Relaxed structures from a DFT study of these cases:
- an O vacancy with added F near the interface of Al2O3 on GaN(0001)
- an O vacancy near the interface of Al2O3 on GaN(0001)

They can include metastable forms and reference structures, such as a clean host or a free molecule. Learned potentials proposed many of the starting structures, and made any amorphous part.

A periodic cell (Al52FGa75H4N75O78, net moment 1 μB), relaxed in r2SCAN:
285
Lattice="11.4785 0 0 -0.4415 11.47 0 -0.3313 -0.3754 23.6772" pbc="T T T"
N 7.86 5.501 0.029
N 0.795 10.094 0.032
N 8.738 2.461 0.106
N 2.523 4.009 0.085
N 10.954 4.79 0.126
N 6.962 8.559 0.148
N 6.538 0.176 0.231
N 0.336 1.692 0.189
N 4.751 6.268 0.158
N 1.685 7.065 0.248
N 3.906 9.369 0.189
N 10.047 7.838 0.284
N 9.156 10.894 0.282
Ga 5.16 1.49 0.677
Ga 2.158 2.196 0.708
Ga 7.353 3.742 0.676
Ga 10.472 3.01 0.771
Ga 4.314 4.471 0.751
Ga 1.224 5.247 0.808
Ga 9.574 6.009 0.802
Ga 6.555 6.754 0.773
Ga 3.483 7.575 0.818
Ga 0.343 8.362 0.832
Ga 5.669 9.833 0.832
Ga 2.545 10.631 0.75
Ga 10.967 11.342 0.801
Ga 8.298 0.736 0.853
Ga 8.685 9.088 0.885
N 5.182 1.445 2.665
N 2.109 2.203 2.675
N 10.496 2.973 2.721
N 7.391 3.731 2.674
N 4.305 4.492 2.712
N 1.224 5.266 2.746
N 9.606 6.018 2.75
N 6.527 6.789 2.732
N 2.538 10.624 2.712
N 10.95 11.376 2.741
N 8.283 0.694 2.778
N 3.435 7.564 2.755
N 0.35 8.333 2.766
N 8.719 9.093 2.807
N 5.645 9.858 2.766
Ga 3.43 0.938 3.347
Ga 5.637 3.217 3.338
Ga 6.503 0.188 3.373
Ga 0.349 1.699 3.361
Ga 8.721 2.486 3.375
Ga 2.547 3.977 3.362
Ga 10.936 4.751 3.386
Ga 7.836 5.499 3.364
Ga 4.759 6.274 3.362
Ga 1.67 7.047 3.395
Ga 10.054 7.805 3.391
Ga 6.952 8.57 3.41
Ga 3.866 9.358 3.377
Ga 0.792 10.114 3.404
Ga 9.174 10.886 3.402
N 6.51 0.179 5.325
N 3.42 0.933 5.309
N 0.341 1.69 5.321
N 8.729 2.465 5.334
N 5.637 3.219 5.302
N 2.536 3.98 5.323
N 10.933 4.746 5.339
N 7.841 5.512 5.319
N 4.752 6.286 5.32
N 1.657 7.041 5.345
N 10.053 7.804 5.342
N 3.861 9.354 5.333
N 0.777 10.104 5.348
N 6.958 8.586 5.355
N 9.173 10.879 5.351
Ga 4.31 4.493 5.931
Ga 11.38 -0.088 5.991
Ga 8.277 0.677 5.974
Ga 5.181 1.443 5.959
Ga 2.098 2.197 5.975
Ga 10.499 2.96 5.978
Ga 7.398 3.733 5.962
Ga 1.216 5.254 5.98
Ga 9.604 6.02 5.968
Ga 6.525 6.793 5.953
Ga 3.424 7.564 5.954
Ga 0.334 8.319 5.984
Ga 8.737 9.088 5.979
Ga 5.629 9.87 5.97
Ga 2.537 10.627 5.977
N -0.091 -0.104 7.949
N 8.271 0.661 7.936
N 5.166 1.443 7.915
N 2.089 2.193 7.943
N 10.504 2.947 7.942
N 7.4 3.732 7.921
N 4.309 4.503 7.886
N 9.597 6.014 7.924
N 6.533 6.81 7.905
N 3.412 7.568 7.917
N 0.33 8.309 7.942
N 8.751 9.084 7.933
N 5.623 9.883 7.929
N 2.521 10.626 7.935
N 1.204 5.25 7.956
Ga 8.729 2.442 8.545
Ga 5.624 3.22 8.523
Ga 2.559 3.975 8.537
Ga 4.764 6.293 8.478
Ga 6.969 8.612 8.525
Ga 3.854 9.366 8.534
Ga 6.494 0.202 8.595
Ga 3.414 0.927 8.59
Ga 0.333 1.661 8.614
Ga 10.895 4.74 8.581
Ga 7.835 5.522 8.561
Ga 1.648 7.043 8.555
Ga 10.051 7.781 8.589
Ga 0.774 10.079 8.61
Ga 9.18 10.873 8.582
N 4.771 6.327 10.424
N 8.733 2.438 10.489
N 5.617 3.236 10.471
N 2.595 3.974 10.504
N 7.802 5.523 10.533
N 6.977 8.655 10.465
N 3.839 9.364 10.503
N 9.198 10.877 10.534
N 6.449 0.251 10.577
N 3.387 0.917 10.565
N 0.323 1.621 10.61
N 10.868 4.735 10.569
N 1.667 7.016 10.568
N 10.055 7.743 10.55
N 0.787 10.01 10.58
Ga 7.395 3.707 11.04
Ga 1.212 5.198 11.017
Ga 3.448 7.57 10.952
Ga 10.472 2.918 11.137
Ga 4.365 4.558 11.066
Ga 6.509 6.86 11.082
Ga 8.764 9.101 11.099
Ga 5.624 9.902 11.087
Ga 8.272 0.66 11.195
Ga 5.089 1.537 11.233
Ga 2.087 2.208 11.161
Ga 2.513 10.602 11.212
Ga 9.528 6.009 11.282
Ga 0.316 8.236 11.262
Ga -0.527 11.265 11.292
H 8.333 0.61 12.731
O 7.342 3.323 12.877
O 4.893 4.856 12.866
O 1.151 5.018 12.861
F 3.855 7.403 12.925
O 6.564 7.367 12.856
O 9.06 8.955 12.934
O 5.288 9.882 12.903
O 1.826 2.422 12.997
O 4.601 2.139 13.066
O 10.429 2.989 13.088
O -0.253 10.699 13.09
O 2.561 10.806 13.104
O 9.021 6.116 13.15
O 0.223 7.849 13.18
Al 5.692 3.406 13.715
Al 8.144 7.653 13.672
Al 0.563 3.552 13.789
Al 8.783 2.887 13.87
Al 5.357 8.324 13.895
Al 0.83 6.368 13.95
Al 4.147 10.794 13.978
Al 10.567 9.2 14.07
Al 4.046 5.744 14.168
Al 3.014 2.411 14.343
Al 1.125 11.159 14.284
O 8.655 1.341 14.768
O -0.29 5.223 14.84
O 2.42 6.259 14.79
Al 9.335 5.724 14.929
O 6.968 8.599 14.882
O 5.557 0.43 14.953
O 4.091 3.965 14.973
O 4.235 9.338 15.006
O 0.429 0.81 15.138
O 5.092 6.827 15.062
O 9.644 7.625 15.113
O 3.096 0.782 15.181
O 6.57 2.991 15.249
O 8.947 4.002 15.177
O 0.724 9.659 15.237
O 9.449 10.249 15.218
O 1.474 3.138 15.31
Al 10.162 0.506 15.369
Al 7.022 1.16 15.57
O 7.519 5.928 15.651
Al 7.981 9.626 15.957
Al 6.518 7.299 16.175
Al 7.451 4.213 16.303
Al 4.508 0.846 16.465
Al 2.371 6.527 16.549
O 7.256 11.078 16.549
Al 0.693 2 16.582
Al -0.173 5.074 16.642
Al 4.058 9.148 16.712
O 10.373 1.445 16.829
Al 4.349 4.044 16.753
O 9.707 5.816 16.948
O 0.699 6.522 16.927
O 2.557 8.24 16.884
Al 0.966 9.156 16.9
Al 9.637 7.606 17.042
O 7.974 8.256 17.098
O 6.15 1.42 17.178
O 3.846 2.418 17.203
O 5.931 4.568 17.398
O 3.22 5.27 17.439
O 5.321 8.035 17.364
O 10.758 8.934 17.433
O 3.979 10.769 17.444
O 0.027 3.555 17.473
O 8.509 3.808 17.769
Al 9.584 2.456 18.002
Al 7.157 0.365 18.065
O 1.564 1.408 18.082
O 1.556 9.89 18.48
O 8.508 1.192 18.731
Al 9.059 5.356 18.695
Al 3.286 2.328 18.898
O 9.704 7.223 18.984
Al 5.071 7.685 19.09
Al 10.277 9.334 19.12
Al 1.542 0.01 19.209
Al 5.891 4.649 19.241
O 5.911 10.806 19.244
O 2.137 3.687 19.321
O 8.683 10.137 19.347
O -0.623 11.051 19.302
Al 0.319 3.487 19.373
O 10.723 4.971 19.405
Al 2.926 5.331 19.394
O 4.645 6.023 19.448
O 3.748 8.836 19.4
Al 4.095 10.678 19.363
O 10.579 2.21 19.484
O 1.68 6.659 19.464
O 3.407 0.631 19.583
O 4.791 3.274 19.646
Al 1.943 8.466 19.645
Al 9.865 0.521 19.677
O 7.547 5.213 19.708
Al -0.191 6.676 19.803
O 6.507 8.107 19.937
Al 7.117 9.701 19.869
O 0.115 8.515 20.066
O 1.586 -0.259 21.132
O 6.732 2.097 21.323
O 0.541 3.641 21.298
O 3.04 5.136 21.305
O 3.976 10.635 21.317
O 9.321 0.641 21.404
O 5.806 4.773 21.502
O 10.776 6.317 21.539
O 2.043 8.671 21.461
O 3.406 2.294 21.565
Al 5.231 2.935 21.551
O 8.97 3.861 21.575
O 7.243 9.771 21.636
Al 3.167 0.473 21.689
Al 7.609 5.137 21.656
O 8.022 6.93 21.722
O 4.827 7.655 21.73
O 10.028 9.274 21.727
Al 0.479 9.609 21.767
Al 8.342 2.142 21.899
Al 2.234 3.644 21.88
Al 10.612 4.521 21.929
Al 6.634 8.08 21.894
Al 4.478 5.903 21.975
Al 3.665 9.018 22.018
Al 9.632 7.533 22.137
Al 8.767 10.49 22.144
H -0.015 1.295 22.845
H 6.244 -0.229 22.887
H 1.351 6.714 22.905
N 5.261 2.87 23.641
N 3.093 0.514 23.653

A periodic cell (Al52FGa75H4N75O78, charge +1), relaxed in r2SCAN:
285
Lattice="11.4785 0 0 -0.4415 11.47 0 -0.3313 -0.3754 23.6772" pbc="T T T"
N 7.86 5.502 0.039
N 0.796 10.095 0.04
N 8.739 2.462 0.114
N 2.524 4.01 0.09
N 10.955 4.79 0.132
N 6.539 0.177 0.239
N 0.337 1.693 0.198
N 4.751 6.269 0.167
N 6.963 8.56 0.155
N 3.905 9.37 0.195
N 1.685 7.066 0.257
N 10.047 7.837 0.291
N 9.156 10.895 0.288
Ga 5.161 1.49 0.68
Ga 2.159 2.198 0.71
Ga 7.354 3.742 0.679
Ga 10.473 3.012 0.775
Ga 4.314 4.472 0.755
Ga 1.225 5.248 0.81
Ga 9.574 6.009 0.805
Ga 6.556 6.755 0.776
Ga 3.483 7.576 0.821
Ga 0.343 8.363 0.835
Ga 5.669 9.833 0.834
Ga 2.546 10.632 0.752
Ga 10.967 11.342 0.804
Ga 8.299 0.736 0.856
Ga 8.685 9.089 0.888
N 5.183 1.445 2.672
N 2.11 2.204 2.682
N 10.498 2.974 2.728
N 7.393 3.732 2.682
N 4.306 4.493 2.72
N 6.528 6.79 2.738
N 2.539 10.625 2.718
N 10.951 11.377 2.748
N 8.284 0.695 2.785
N 1.225 5.266 2.752
N 9.608 6.018 2.756
N 3.436 7.565 2.762
N 0.351 8.333 2.772
N 8.72 9.094 2.812
N 5.646 9.858 2.772
Ga 3.431 0.939 3.348
Ga 5.638 3.217 3.338
Ga 6.505 0.188 3.374
Ga 0.35 1.7 3.363
Ga 8.722 2.486 3.377
Ga 2.547 3.978 3.364
Ga 10.937 4.752 3.387
Ga 7.837 5.5 3.365
Ga 4.76 6.275 3.363
Ga 1.67 7.047 3.396
Ga 10.055 7.805 3.391
Ga 6.953 8.571 3.41
Ga 3.867 9.359 3.378
Ga 0.793 10.115 3.405
Ga 9.175 10.887 3.402
N 6.511 0.18 5.328
N 3.42 0.934 5.313
N 0.342 1.692 5.325
N 8.731 2.466 5.338
N 5.638 3.22 5.305
N 2.536 3.981 5.328
N 10.935 4.747 5.344
N 7.842 5.513 5.322
N 4.753 6.288 5.323
N 1.658 7.041 5.349
N 10.054 7.806 5.345
N 3.862 9.355 5.337
N 6.959 8.588 5.358
N 0.778 10.104 5.352
N 9.175 10.88 5.355
Ga 4.312 4.495 5.93
Ga 11.382 -0.087 5.99
Ga 8.278 0.678 5.973
Ga 5.181 1.444 5.957
Ga 2.099 2.197 5.975
Ga 10.501 2.961 5.978
Ga 7.399 3.734 5.96
Ga 1.217 5.256 5.981
Ga 9.605 6.021 5.967
Ga 6.526 6.794 5.952
Ga 3.425 7.565 5.953
Ga 0.335 8.32 5.983
Ga 8.738 9.09 5.978
Ga 5.63 9.871 5.969
Ga 2.537 10.629 5.977
N -0.088 -0.104 7.949
N 8.273 0.661 7.935
N 5.167 1.444 7.913
N 2.09 2.194 7.944
N 10.508 2.948 7.943
N 7.403 3.733 7.919
N 4.311 4.505 7.884
N 9.6 6.015 7.923
N 6.535 6.811 7.904
N 3.414 7.57 7.917
N 0.332 8.309 7.942
N 8.754 9.085 7.932
N 5.624 9.884 7.929
N 2.523 10.627 7.935
N 1.206 5.252 7.959
Ga 8.731 2.443 8.543
Ga 5.627 3.221 8.517
Ga 2.562 3.977 8.534
Ga 4.767 6.295 8.475
Ga 6.97 8.613 8.523
Ga 3.855 9.367 8.533
Ga 6.495 0.203 8.592
Ga 3.417 0.928 8.588
Ga 0.334 1.661 8.614
Ga 10.895 4.742 8.579
Ga 7.836 5.523 8.558
Ga 1.651 7.046 8.554
Ga 10.053 7.783 8.586
Ga 0.776 10.079 8.608
Ga 9.181 10.873 8.581
N 4.773 6.327 10.419
N 8.736 2.441 10.485
N 5.62 3.239 10.461
N 2.596 3.978 10.499
N 7.804 5.526 10.528
N 10.057 7.745 10.545
N 6.978 8.658 10.461
N 3.84 9.366 10.498
N 9.199 10.879 10.531
N 6.449 0.253 10.57
N 3.388 0.919 10.559
N 0.327 1.623 10.607
N 10.871 4.738 10.564
N 1.671 7.019 10.563
N 0.788 10.011 10.576
Ga 3.453 7.572 10.949
Ga 7.396 3.709 11.037
Ga 1.214 5.202 11.016
Ga 10.474 2.919 11.137
Ga 4.368 4.558 11.059
Ga 6.511 6.862 11.081
Ga 8.764 9.103 11.099
Ga 5.626 9.904 11.087
Ga 8.272 0.663 11.194
Ga 5.093 1.54 11.226
Ga 2.093 2.211 11.162
Ga 2.515 10.604 11.209
Ga 9.529 6.013 11.279
Ga 0.317 8.238 11.259
Ga -0.527 11.266 11.291
H 8.331 0.607 12.728
O 7.346 3.326 12.868
O 4.888 4.851 12.858
O 1.153 5.026 12.855
F 3.847 7.405 12.906
O 6.567 7.371 12.851
O 9.064 8.952 12.928
O 5.282 9.888 12.898
O 4.617 2.127 13.043
O 1.831 2.433 12.992
O 10.43 2.995 13.078
O 9.03 6.116 13.139
O -0.251 10.701 13.083
O 2.56 10.803 13.094
O 0.229 7.848 13.167
Al 5.694 3.398 13.71
Al 8.148 7.652 13.673
Al 0.562 3.563 13.79
Al 8.783 2.888 13.868
Al 5.36 8.332 13.895
Al 0.836 6.372 13.952
Al 4.142 10.803 13.981
Al 10.568 9.2 14.072
Al 4.05 5.739 14.164
Al 1.126 11.154 14.285
Al 3.004 2.412 14.352
O 8.66 1.339 14.759
O -0.282 5.216 14.833
O 2.427 6.257 14.782
Al 9.341 5.724 14.926
O 6.971 8.603 14.876
O 5.563 0.434 14.951
O 4.095 3.954 14.964
O 4.237 9.342 15.002
O 0.433 0.806 15.141
O 5.095 6.829 15.05
O 9.648 7.624 15.103
O 3.105 0.773 15.167
O 6.578 2.991 15.239
O 8.952 4.004 15.171
O 0.72 9.649 15.229
O 9.45 10.251 15.213
O 1.478 3.134 15.305
Al 10.164 0.507 15.372
Al 7.029 1.16 15.569
O 7.523 5.931 15.637
Al 7.982 9.629 15.955
Al 6.522 7.3 16.171
Al 7.454 4.216 16.296
Al 4.517 0.846 16.466
Al 2.378 6.532 16.543
O 7.263 11.083 16.549
Al 0.693 2.004 16.587
Al -0.165 5.083 16.642
Al 4.348 4.043 16.75
Al 4.063 9.152 16.711
O 10.373 1.461 16.824
O 9.711 5.817 16.941
O 0.699 6.544 16.898
O 2.564 8.243 16.878
Al 0.965 9.145 16.896
Al 9.639 7.607 17.042
O 7.976 8.255 17.091
O 6.155 1.424 17.176
O 3.845 2.415 17.197
O 5.932 4.571 17.388
O 3.217 5.268 17.432
O 5.324 8.033 17.36
O 10.755 8.939 17.43
O 3.983 10.772 17.444
O 0.047 3.567 17.472
O 8.509 3.813 17.764
Al 9.576 2.456 18.006
Al 7.158 0.366 18.067
O 1.568 1.409 18.082
O 1.553 9.886 18.477
O 8.508 1.191 18.735
Al 9.06 5.357 18.695
Al 3.284 2.326 18.895
O 9.704 7.22 18.98
Al 5.072 7.685 19.089
Al 10.28 9.341 19.117
Al 1.545 0.008 19.208
Al 5.891 4.649 19.232
O 5.912 10.807 19.246
O 2.141 3.687 19.328
O -0.622 11.056 19.302
Al 0.321 3.49 19.373
O 10.723 4.973 19.407
Al 2.925 5.333 19.395
O 4.645 6.022 19.444
O 3.748 8.836 19.403
O 8.686 10.138 19.356
Al 4.097 10.678 19.367
O 10.579 2.215 19.481
O 1.676 6.659 19.457
O 3.408 0.63 19.587
O 4.794 3.273 19.643
Al 1.942 8.466 19.646
Al 9.867 0.525 19.683
O 7.545 5.211 19.709
Al -0.195 6.677 19.808
O 6.506 8.109 19.941
Al 7.118 9.703 19.875
O 0.111 8.517 20.069
O 1.587 -0.26 21.136
O 6.731 2.096 21.335
O 0.541 3.641 21.302
O 3.039 5.14 21.309
O 3.977 10.635 21.323
O 9.325 0.644 21.412
Al 5.231 2.937 21.549
O 5.804 4.773 21.512
O 10.775 6.318 21.544
O 2.041 8.668 21.465
O 3.41 2.296 21.572
O 8.969 3.862 21.582
O 7.244 9.772 21.643
Al 3.168 0.474 21.689
Al 7.607 5.137 21.655
O 8.021 6.929 21.728
O 4.827 7.654 21.738
O 10.03 9.274 21.74
Al 0.479 9.609 21.77
Al 8.343 2.142 21.904
Al 2.235 3.646 21.88
Al 10.612 4.522 21.931
Al 6.633 8.08 21.896
Al 4.478 5.903 21.981
Al 3.663 9.017 22.02
Al 9.631 7.533 22.142
Al 8.768 10.491 22.148
H 6.244 -0.228 22.895
H -0.015 1.296 22.854
H 1.351 6.714 22.913
N 3.093 0.515 23.661
N 5.262 2.87 23.654

A periodic cell (Al52FGa75H4N75O78, charge +1), relaxed in HSE06:
285
Lattice="11.4785 0 0 -0.4415 11.47 0 -0.3313 -0.3754 23.6772" pbc="T T T"
N 7.858 5.501 0.044
N 0.794 10.095 0.045
N 8.738 2.46 0.122
N 2.522 4.008 0.088
N 10.954 4.788 0.134
N 6.536 0.176 0.245
N 0.335 1.692 0.206
N 4.748 6.27 0.169
N 6.96 8.56 0.158
N 3.902 9.369 0.193
N 1.682 7.066 0.263
N 10.045 7.837 0.291
N 9.156 10.895 0.286
Ga 5.159 1.489 0.682
Ga 2.157 2.198 0.712
Ga 7.351 3.742 0.681
Ga 10.472 3.011 0.78
Ga 4.311 4.473 0.754
Ga 1.224 5.247 0.811
Ga 9.574 6.009 0.804
Ga 6.553 6.755 0.776
Ga 3.48 7.576 0.824
Ga 0.341 8.362 0.838
Ga 5.665 9.832 0.835
Ga 2.544 10.631 0.752
Ga 10.964 11.342 0.807
Ga 8.298 0.734 0.859
Ga 8.684 9.089 0.886
N 5.181 1.445 2.675
N 2.109 2.204 2.684
N 10.496 2.974 2.732
N 7.391 3.732 2.684
N 4.303 4.494 2.721
N 6.526 6.79 2.739
N 2.537 10.624 2.719
N 8.283 0.694 2.787
N 1.224 5.266 2.754
N 9.606 6.019 2.756
N 3.434 7.566 2.764
N 0.349 8.333 2.775
N 8.718 9.094 2.811
N 5.643 9.857 2.773
N 10.948 11.377 2.75
Ga 3.429 0.939 3.349
Ga 5.635 3.218 3.338
Ga 6.503 0.188 3.374
Ga 0.349 1.7 3.364
Ga 8.72 2.486 3.377
Ga 2.545 3.978 3.365
Ga 10.935 4.753 3.388
Ga 7.835 5.501 3.364
Ga 4.758 6.275 3.363
Ga 1.668 7.047 3.396
Ga 10.052 7.806 3.391
Ga 6.951 8.571 3.409
Ga 3.865 9.359 3.38
Ga 0.791 10.115 3.405
Ga 9.173 10.886 3.404
N 6.509 0.18 5.328
N 3.418 0.934 5.314
N 0.34 1.692 5.326
N 8.729 2.467 5.339
N 5.636 3.221 5.305
N 2.535 3.981 5.329
N 10.933 4.748 5.344
N 7.84 5.514 5.321
N 4.751 6.288 5.324
N 1.656 7.042 5.35
N 10.052 7.806 5.345
N 3.86 9.355 5.338
N 6.957 8.588 5.357
N 0.777 10.105 5.353
N 9.173 10.88 5.355
Ga 4.31 4.496 5.929
Ga 11.38 -0.087 5.99
Ga 8.276 0.678 5.972
Ga 5.18 1.444 5.956
Ga 2.097 2.198 5.975
Ga 10.499 2.962 5.976
Ga 7.397 3.736 5.958
Ga 1.215 5.256 5.981
Ga 9.603 6.022 5.966
Ga 6.525 6.795 5.951
Ga 3.424 7.565 5.953
Ga 0.333 8.32 5.983
Ga 8.736 9.09 5.977
Ga 5.628 9.871 5.968
Ga 2.535 10.629 5.977
N -0.09 -0.103 7.949
N 8.272 0.663 7.935
N 5.165 1.444 7.913
N 2.089 2.195 7.944
N 10.507 2.949 7.941
N 7.4 3.735 7.916
N 4.309 4.505 7.883
N 9.598 6.016 7.922
N 6.533 6.812 7.903
N 3.413 7.57 7.918
N 0.331 8.31 7.942
N 8.751 9.086 7.932
N 5.622 9.884 7.928
N 2.521 10.627 7.935
N 1.204 5.253 7.958
Ga 8.729 2.446 8.537
Ga 5.625 3.223 8.514
Ga 2.56 3.978 8.533
Ga 4.766 6.295 8.474
Ga 6.968 8.614 8.522
Ga 3.854 9.368 8.531
Ga 6.494 0.203 8.589
Ga 3.415 0.929 8.586
Ga 0.333 1.662 8.613
Ga 10.894 4.742 8.577
Ga 7.835 5.525 8.555
Ga 1.649 7.046 8.552
Ga 10.051 7.784 8.584
Ga 0.775 10.079 8.608
Ga 9.18 10.874 8.579
N 4.773 6.327 10.418
N 8.735 2.447 10.477
N 5.619 3.241 10.457
N 2.594 3.981 10.497
N 7.801 5.527 10.525
N 10.056 7.747 10.542
N 6.976 8.661 10.46
N 3.837 9.367 10.496
N 9.199 10.879 10.529
N 6.448 0.253 10.568
N 3.386 0.92 10.558
N 0.325 1.625 10.606
N 10.869 4.74 10.561
N 1.671 7.02 10.56
N 0.789 10.011 10.576
Ga 3.452 7.572 10.944
Ga 7.394 3.71 11.034
Ga 1.211 5.204 11.015
Ga 10.472 2.922 11.135
Ga 4.367 4.558 11.058
Ga 6.511 6.865 11.078
Ga 8.763 9.104 11.097
Ga 5.622 9.905 11.087
Ga 8.272 0.67 11.181
Ga 5.092 1.541 11.22
Ga 2.091 2.214 11.159
Ga 2.515 10.606 11.21
Ga 9.526 6.015 11.275
Ga 0.316 8.236 11.258
Ga -0.527 11.265 11.287
H 8.34 0.636 12.721
O 6.571 7.376 12.847
O 7.342 3.325 12.864
O 4.877 4.839 12.862
O 1.139 5.027 12.853
F 3.85 7.404 12.899
O 9.067 8.95 12.926
O 5.275 9.885 12.898
O 4.623 2.12 13.037
O 1.836 2.443 12.989
O 10.427 2.995 13.076
O 9.03 6.121 13.138
O -0.248 10.698 13.081
O 2.558 10.801 13.099
O 0.229 7.843 13.166
Al 5.692 3.388 13.707
Al 8.151 7.653 13.673
Al 0.56 3.561 13.786
Al 8.777 2.886 13.867
Al 5.361 8.33 13.893
Al 0.833 6.369 13.955
Al 4.139 10.798 13.985
Al 10.568 9.199 14.069
Al 4.054 5.731 14.171
Al 1.122 11.142 14.288
Al 2.997 2.408 14.355
O 8.663 1.338 14.757
O -0.285 5.216 14.835
O 2.43 6.247 14.78
O 5.562 0.429 14.95
Al 9.336 5.726 14.927
O 6.973 8.6 14.873
O 4.096 3.946 14.971
O 5.097 6.83 15.046
O 4.243 9.34 15.006
O 0.438 0.795 15.149
O 9.637 7.624 15.104
O 3.109 0.774 15.169
O 6.582 2.987 15.234
O 8.943 4.009 15.163
O 0.713 9.639 15.231
O 9.454 10.253 15.208
O 1.47 3.125 15.299
Al 10.167 0.508 15.371
Al 7.029 1.155 15.563
O 7.52 5.932 15.649
Al 7.99 9.624 15.945
Al 6.522 7.305 16.167
Al 7.454 4.215 16.294
Al 4.521 0.841 16.465
Al 2.381 6.526 16.541
O 7.269 11.078 16.538
Al 0.694 2.004 16.589
Al -0.166 5.086 16.641
Al 4.063 9.147 16.713
O 10.377 1.473 16.814
Al 4.349 4.033 16.757
O 9.71 5.814 16.937
O 0.701 6.548 16.884
O 2.564 8.237 16.872
Al 0.958 9.121 16.893
Al 9.629 7.6 17.046
O 7.972 8.259 17.087
O 6.161 1.412 17.168
O 3.85 2.407 17.207
O 5.931 4.557 17.393
O 3.217 5.262 17.433
O 5.321 8.027 17.361
O 10.747 8.93 17.433
O 3.984 10.767 17.445
O 0.059 3.572 17.472
O 8.514 3.811 17.761
Al 9.575 2.452 18.002
Al 7.163 0.352 18.055
O 1.565 1.411 18.09
O 1.542 9.874 18.472
O 8.514 1.179 18.722
Al 9.061 5.349 18.696
Al 3.284 2.323 18.902
O 9.698 7.202 18.974
Al 5.068 7.685 19.091
Al 10.288 9.349 19.116
Al 1.547 0.002 19.205
Al 5.89 4.646 19.235
O 5.916 10.801 19.241
O 2.142 3.684 19.337
O -0.622 11.06 19.304
Al 0.322 3.487 19.369
O 10.723 4.967 19.407
Al 2.925 5.33 19.398
O 4.644 6.021 19.443
O 3.742 8.834 19.402
O 8.692 10.133 19.372
Al 4.097 10.673 19.365
O 10.574 2.216 19.476
O 1.671 6.657 19.456
O 3.404 0.623 19.585
Al 1.934 8.463 19.646
Al 9.866 0.526 19.685
O 4.792 3.275 19.651
O 7.545 5.199 19.712
Al -0.203 6.672 19.806
O 6.496 8.114 19.948
Al 7.12 9.702 19.88
O 0.103 8.51 20.069
O 1.587 -0.267 21.134
O 6.731 2.109 21.345
O 0.54 3.642 21.302
O 3.042 5.138 21.31
O 3.972 10.632 21.32
O 9.318 0.645 21.412
O 5.803 4.776 21.516
O 10.766 6.315 21.542
O 2.035 8.666 21.463
O 3.409 2.29 21.571
Al 5.229 2.942 21.555
O 8.968 3.862 21.592
O 7.246 9.768 21.645
Al 3.165 0.468 21.689
Al 7.605 5.134 21.659
O 8.016 6.928 21.731
O 4.823 7.654 21.741
O 10.034 9.273 21.747
Al 0.479 9.609 21.775
Al 8.34 2.145 21.914
Al 2.235 3.644 21.875
Al 10.611 4.52 21.932
Al 6.63 8.079 21.899
Al 4.477 5.902 21.984
Al 3.657 9.016 22.017
Al 9.627 7.531 22.143
Al 8.77 10.488 22.145
H 6.242 -0.231 22.904
H -0.019 1.297 22.864
H 1.348 6.714 22.922
N 3.091 0.515 23.663
N 5.259 2.87 23.66
